Relaxed surfaces of Rh2Mg3F12 (P-421m)

Miller indices refer to the conventional cell with roughly a = 4.7 Å, c = 17.9 Å. A slab's termination, or an adsorbate's site, needn't be the most stable one. Unless it was free, the lattice is the bulk crystal's, which may come from another functional.

A (110) slab (72 F, 18 Mg and 12 Rh atoms), relaxed in r2SCAN:
102
Lattice="6.5995 0 0 0 18.1145 0 0 0 24.9017" pbc="T T F"
F 4.95 0.79 7.265
F 1.65 3.705 7.727
F 1.65 12.839 7.835
F 1.65 15.888 7.838
F 1.65 6.734 7.941
F 1.65 9.76 7.884
Mg 1.65 5.082 8.898
F 3.714 5.303 9.006
F 6.185 5.303 9.006
Mg 1.65 11.256 9.007
F 3.705 11.354 9.031
F 6.195 11.354 9.031
F 3.614 14.268 9.05
F 6.285 14.268 9.05
Rh 4.95 0.683 9.144
Rh 4.95 3.716 9.079
Mg 1.65 8.247 9.056
F 3.711 8.326 9.073
F 6.188 8.326 9.073
Rh 1.65 14.324 9.085
F 3.627 17.313 9.133
F 6.273 17.313 9.133
F 3.687 2.213 9.164
F 6.212 2.213 9.164
Mg 4.95 9.847 9.238
Mg 4.95 12.93 9.193
Rh 1.65 17.397 9.151
Mg 4.95 6.826 9.269
F 1.65 12.79 10.395
F 1.65 15.9 10.359
F 1.65 0.765 10.461
F 1.65 3.891 10.489
F 1.65 6.846 10.496
F 1.65 9.843 10.454
F 4.95 3.892 10.99
F 4.95 12.803 11.147
F 4.95 0.767 11.167
F 4.95 6.776 11.184
F 4.95 9.826 11.163
F 4.95 15.848 11.176
Rh 1.65 0.728 12.451
F 0.384 2.277 12.451
F 2.916 2.277 12.451
Rh 1.65 3.806 12.451
Mg 4.95 5.195 12.451
F 0.33 5.329 12.451
F 2.97 5.329 12.451
Mg 1.65 6.871 12.451
Mg 4.95 8.296 12.451
F 0.322 8.364 12.451
F 2.978 8.364 12.451
Mg 1.65 9.864 12.451
Mg 4.95 11.307 12.451
F 0.341 11.382 12.451
F 2.959 11.382 12.451
Mg 1.65 12.931 12.451
F 0.311 14.31 12.451
F 2.989 14.31 12.451
Rh 4.95 14.361 12.451
F 0.338 17.349 12.451
F 2.961 17.349 12.451
Rh 4.95 17.412 12.451
F 4.95 0.767 13.735
F 4.95 6.776 13.718
F 4.95 9.826 13.738
F 4.95 15.848 13.726
F 4.95 12.803 13.755
F 4.95 3.892 13.912
F 1.65 0.765 14.441
F 1.65 3.891 14.412
F 1.65 6.846 14.405
F 1.65 9.843 14.448
F 1.65 12.79 14.507
F 1.65 15.9 14.543
Mg 4.95 6.826 15.633
F 3.687 2.213 15.738
F 6.212 2.213 15.738
Mg 4.95 9.847 15.664
Mg 4.95 12.93 15.709
Rh 4.95 0.683 15.758
Rh 4.95 3.716 15.823
Mg 1.65 8.247 15.845
F 3.711 8.326 15.829
F 6.188 8.326 15.829
Rh 1.65 14.324 15.817
F 3.627 17.313 15.769
F 6.273 17.313 15.769
Rh 1.65 17.397 15.751
F 3.714 5.303 15.896
F 6.185 5.303 15.896
Mg 1.65 11.256 15.895
F 3.705 11.354 15.871
F 6.195 11.354 15.871
F 3.614 14.268 15.852
F 6.285 14.268 15.852
Mg 1.65 5.082 16.004
F 1.65 6.734 16.961
F 1.65 9.76 17.018
F 1.65 12.839 17.067
F 1.65 15.888 17.063
F 1.65 3.705 17.175
F 4.95 0.79 17.637

A (110) slab with CO added as an adsorbate (1 C, 72 F, 18 Mg, 1 O and 12 Rh atoms), relaxed in r2SCAN with the first 68 atoms held:
104
Lattice="6.5995 0 0 0 18.1145 0 0 0 24.9017" pbc="T T F"
F 4.95 0.79 6.015
F 1.65 3.705 6.477
F 1.65 9.76 6.634
F 1.65 12.839 6.585
F 1.65 15.888 6.588
F 1.65 6.734 6.691
Mg 1.65 5.082 7.648
Rh 4.95 3.716 7.829
F 3.714 5.303 7.756
F 6.185 5.303 7.756
Mg 1.65 8.247 7.806
F 3.711 8.326 7.823
F 6.188 8.326 7.823
Mg 1.65 11.256 7.757
F 3.705 11.354 7.781
F 6.195 11.354 7.781
Rh 1.65 14.324 7.835
F 3.614 14.268 7.8
F 6.285 14.268 7.8
Rh 4.95 0.683 7.894
F 3.687 2.213 7.914
F 6.212 2.213 7.914
Mg 4.95 12.93 7.943
F 3.627 17.313 7.883
F 6.273 17.313 7.883
Rh 1.65 17.397 7.901
Mg 4.95 6.826 8.019
Mg 4.95 9.847 7.988
F 1.65 12.79 9.145
F 1.65 15.9 9.109
F 1.65 0.765 9.211
F 1.65 3.891 9.239
F 1.65 6.846 9.246
F 1.65 9.843 9.204
F 4.95 3.892 9.74
F 4.95 0.767 9.917
F 4.95 6.776 9.934
F 4.95 9.826 9.913
F 4.95 12.803 9.897
F 4.95 15.848 9.926
Rh 1.65 0.728 11.201
F 0.384 2.277 11.201
F 2.916 2.277 11.201
Rh 1.65 3.806 11.201
Mg 4.95 5.195 11.201
F 0.33 5.329 11.201
F 2.97 5.329 11.201
Mg 1.65 6.871 11.201
Mg 4.95 8.296 11.201
F 0.322 8.364 11.201
F 2.978 8.364 11.201
Mg 1.65 9.864 11.201
Mg 4.95 11.307 11.201
F 0.341 11.382 11.201
F 2.959 11.382 11.201
Mg 1.65 12.931 11.201
F 0.311 14.31 11.201
F 2.989 14.31 11.201
Rh 4.95 14.361 11.201
F 0.338 17.349 11.201
F 2.961 17.349 11.201
Rh 4.95 17.412 11.201
F 4.95 0.767 12.485
F 4.95 6.776 12.468
F 4.95 9.826 12.488
F 4.95 12.803 12.505
F 4.95 15.848 12.476
F 4.95 3.892 12.662
F 1.659 0.785 13.202
F 1.656 3.896 13.163
F 1.656 6.841 13.162
F 1.654 9.847 13.2
F 1.658 12.803 13.252
F 1.66 15.905 13.289
Mg 4.955 6.844 14.38
Mg 4.956 9.864 14.412
Rh 4.96 0.687 14.503
F 3.7 2.223 14.5
F 6.223 2.22 14.478
Mg 4.956 12.947 14.455
F 3.633 17.323 14.53
F 6.282 17.319 14.509
Rh 4.964 3.729 14.569
F 6.192 5.318 14.631
Mg 1.656 8.268 14.595
F 3.717 8.339 14.579
F 6.194 8.338 14.578
Mg 1.656 11.278 14.647
F 3.712 11.366 14.62
F 6.2 11.366 14.617
Rh 1.658 14.343 14.557
F 3.623 14.284 14.603
F 6.291 14.283 14.596
Rh 1.657 17.448 14.586
Mg 1.658 5.118 14.728
F 3.727 5.312 14.651
F 1.659 6.754 15.711
F 1.656 9.777 15.768
F 1.656 12.848 15.818
F 1.654 15.889 15.827
F 1.634 3.742 15.906
C 1.653 0.575 15.995
F 4.979 0.789 16.391
O 1.653 1.191 16.934

A (110) slab with CO added as an adsorbate (1 C, 72 F, 18 Mg, 1 O and 12 Rh atoms), relaxed in r2SCAN with the first 68 atoms held:
104
Lattice="6.5995 0 0 0 18.1145 0 0 0 24.9017" pbc="T T F"
F 4.95 0.79 6.015
F 1.65 3.705 6.477
F 1.65 9.76 6.634
F 1.65 12.839 6.585
F 1.65 15.888 6.588
F 1.65 6.734 6.691
Mg 1.65 5.082 7.648
Rh 4.95 3.716 7.829
F 3.714 5.303 7.756
F 6.185 5.303 7.756
Mg 1.65 8.247 7.806
F 3.711 8.326 7.823
F 6.188 8.326 7.823
Mg 1.65 11.256 7.757
F 3.705 11.354 7.781
F 6.195 11.354 7.781
Rh 1.65 14.324 7.835
F 3.614 14.268 7.8
F 6.285 14.268 7.8
Rh 4.95 0.683 7.894
F 3.687 2.213 7.914
F 6.212 2.213 7.914
Mg 4.95 12.93 7.943
F 3.627 17.313 7.883
F 6.273 17.313 7.883
Rh 1.65 17.397 7.901
Mg 4.95 6.826 8.019
Mg 4.95 9.847 7.988
F 1.65 12.79 9.145
F 1.65 15.9 9.109
F 1.65 0.765 9.211
F 1.65 3.891 9.239
F 1.65 6.846 9.246
F 1.65 9.843 9.204
F 4.95 3.892 9.74
F 4.95 0.767 9.917
F 4.95 6.776 9.934
F 4.95 9.826 9.913
F 4.95 12.803 9.897
F 4.95 15.848 9.926
Rh 1.65 0.728 11.201
F 0.384 2.277 11.201
F 2.916 2.277 11.201
Rh 1.65 3.806 11.201
Mg 4.95 5.195 11.201
F 0.33 5.329 11.201
F 2.97 5.329 11.201
Mg 1.65 6.871 11.201
Mg 4.95 8.296 11.201
F 0.322 8.364 11.201
F 2.978 8.364 11.201
Mg 1.65 9.864 11.201
Mg 4.95 11.307 11.201
F 0.341 11.382 11.201
F 2.959 11.382 11.201
Mg 1.65 12.931 11.201
F 0.311 14.31 11.201
F 2.989 14.31 11.201
Rh 4.95 14.361 11.201
F 0.338 17.349 11.201
F 2.961 17.349 11.201
Rh 4.95 17.412 11.201
F 4.95 0.767 12.485
F 4.95 6.776 12.468
F 4.95 9.826 12.488
F 4.95 12.803 12.505
F 4.95 15.848 12.476
F 4.95 3.892 12.662
F 1.76 0.762 13.19
F 1.718 3.892 13.179
F 1.719 6.84 13.163
F 1.663 9.839 13.201
F 1.698 12.785 13.257
F 1.785 15.888 13.288
F 6.378 2.192 14.31
F 6.365 17.286 14.346
Mg 4.942 6.821 14.369
Mg 4.984 9.844 14.412
Rh 5.09 0.683 14.495
F 6.279 5.391 14.459
Mg 4.995 12.928 14.456
F 6.333 14.272 14.55
Rh 1.733 17.391 14.492
F 3.851 2.239 14.646
Rh 5.157 3.721 14.648
Mg 1.675 8.247 14.596
F 3.735 8.338 14.578
F 6.211 8.31 14.587
Mg 1.684 11.253 14.645
F 3.739 11.352 14.635
F 6.228 11.351 14.609
Rh 1.698 14.319 14.565
Mg 1.689 5.098 14.735
F 3.661 14.256 14.654
F 3.711 17.368 14.713
F 3.812 5.232 14.809
F 1.765 6.732 15.715
F 1.666 9.758 15.771
F 1.647 12.836 15.817
F 1.683 15.884 15.808
F 1.11 3.865 15.998
F 5.308 0.791 16.371
C 5.509 3.593 16.495
O 5.526 3.564 17.623

A (110) slab (72 F, 18 Mg and 12 Rh atoms), relaxed in r2SCAN with the first 68 atoms held:
102
Lattice="6.5995 0 0 0 18.1145 0 0 0 24.9017" pbc="T T F"
F 4.95 0.79 6.015
F 1.65 3.705 6.477
F 1.65 9.76 6.634
F 1.65 12.839 6.585
F 1.65 15.888 6.588
F 1.65 6.734 6.691
Mg 1.65 5.082 7.648
Rh 4.95 3.716 7.829
F 3.714 5.303 7.756
F 6.185 5.303 7.756
Mg 1.65 8.247 7.806
F 3.711 8.326 7.823
F 6.188 8.326 7.823
Mg 1.65 11.256 7.757
F 3.705 11.354 7.781
F 6.195 11.354 7.781
Rh 1.65 14.324 7.835
F 3.614 14.268 7.8
F 6.285 14.268 7.8
Rh 4.95 0.683 7.894
F 3.687 2.213 7.914
F 6.212 2.213 7.914
Mg 4.95 12.93 7.943
F 3.627 17.313 7.883
F 6.273 17.313 7.883
Rh 1.65 17.397 7.901
Mg 4.95 6.826 8.019
Mg 4.95 9.847 7.988
F 1.65 12.79 9.145
F 1.65 15.9 9.109
F 1.65 0.765 9.211
F 1.65 3.891 9.239
F 1.65 6.846 9.246
F 1.65 9.843 9.204
F 4.95 3.892 9.74
F 4.95 0.767 9.917
F 4.95 6.776 9.934
F 4.95 9.826 9.913
F 4.95 12.803 9.897
F 4.95 15.848 9.926
Rh 1.65 0.728 11.201
F 0.384 2.277 11.201
F 2.916 2.277 11.201
Rh 1.65 3.806 11.201
Mg 4.95 5.195 11.201
F 0.33 5.329 11.201
F 2.97 5.329 11.201
Mg 1.65 6.871 11.201
Mg 4.95 8.296 11.201
F 0.322 8.364 11.201
F 2.978 8.364 11.201
Mg 1.65 9.864 11.201
Mg 4.95 11.307 11.201
F 0.341 11.382 11.201
F 2.959 11.382 11.201
Mg 1.65 12.931 11.201
F 0.311 14.31 11.201
F 2.989 14.31 11.201
Rh 4.95 14.361 11.201
F 0.338 17.349 11.201
F 2.961 17.349 11.201
Rh 4.95 17.412 11.201
F 4.95 0.767 12.485
F 4.95 6.776 12.468
F 4.95 9.826 12.488
F 4.95 12.803 12.505
F 4.95 15.848 12.476
F 4.95 3.892 12.662
F 1.855 6.891 13.147
F 1.92 0.755 13.175
F 1.835 3.893 13.216
F 1.722 9.839 13.204
F 1.782 12.777 13.257
F 2.001 15.874 13.289
F 0.071 2.185 14.136
F 6.512 5.497 14.103
F 6.545 17.253 14.159
Mg 5.064 6.825 14.367
Mg 5.067 9.841 14.413
Rh 5.364 0.697 14.483
Rh 5.547 3.795 14.523
Mg 5.095 12.926 14.454
F 6.438 14.276 14.488
Rh 1.892 17.391 14.481
Mg 1.785 8.221 14.604
F 3.838 8.326 14.621
F 6.317 8.314 14.589
Mg 1.771 11.241 14.649
F 6.313 11.342 14.594
Rh 1.806 14.315 14.563
F 3.825 11.349 14.655
F 3.764 14.239 14.715
Mg 1.708 5.033 14.785
F 4.28 2.31 14.897
F 4.131 5.212 14.934
F 3.869 17.508 14.884
F 1.876 6.649 15.715
F 1.762 9.736 15.774
F 1.691 12.83 15.814
F 1.807 15.885 15.798
F 0.291 4.021 16.017
F 5.923 0.685 16.284
